Crystal record: Sr2W3O8 (C2/m)

Sr2W3O8 was modelled from Sr2V3O8 (C2/m; itself a constructed crystal) by replacing V by W.

Structure relaxed by r2SCAN in the program VASP. Also run on that structure: the hybrid HSE06 (VASP).

Computing times, on virtual CPUs of a shared Intel Xeon server
Method | k-points | One run
r2SCAN (VASP) | 6×6×7 | not given
r2SCAN (GPAW) | 6×6×7 | 16 min on 8 CPUs
SCAN+rVV10 (VASP) | 6×6×7 | not given
HSE06 (VASP) | 6×6×6 | not given
One run is the wall time to compute the 13-atom cell from scratch, at fixed geometry with those k-points, plus any analysis of its bands, orbitals and charges, which differs between methods. HSE06 (VASP) takes its exact exchange from every second k-point along each axis.

HSE06 tends to make a metal's bands too wide and its moments too large, so a GGA is often nearer to measurement. The density of states is a broadened average over interpolated bands, and can be 20% or more from the value at the Fermi level itself. A review of the runs doubts the band gap and density of states from r2SCAN (VASP), SCAN+rVV10 (VASP) and HSE06 (VASP), as a missing or small moment may come from starting with too little spin, or none.

The crystal is monoclinic (C2/m). Its primitive cell in POSCAR format:
Sr2W3O8
1.0
6.1512 -2.9319 0.3997
6.1512 2.9319 0.3997
-1.5175 0 4.7196
O W Sr
8 3 2
Direct
0.1185 0.1185 0.3955
0.8815 0.8815 0.6045
0.4126 0.4126 0.5778
0.5874 0.5874 0.4222
0.8698 0.3346 0.887
0.1302 0.6654 0.113
0.6654 0.1302 0.113
0.3346 0.8698 0.887
0 0 0
0.773 0.227 0.5
0.227 0.773 0.5
0.2725 0.2725 0.8211
0.7275 0.7275 0.1789

Property | Method and value
Formation energy (eV/atom) | r2SCAN gives −2.424
Volume per atom (Å³) | r2SCAN gives 13.37
Density of states within 0.4 eV of E_F (states/eV per atom) | r2SCAN gives 0.13, HSE06 gives 0.06

It has no band gap in r2SCAN, and the states at the Fermi level are mainly W d and O p. It has none in HSE06 either. The machine-learned potential MACE-MPA-0 has no result, as it relaxes the crystal to another structure.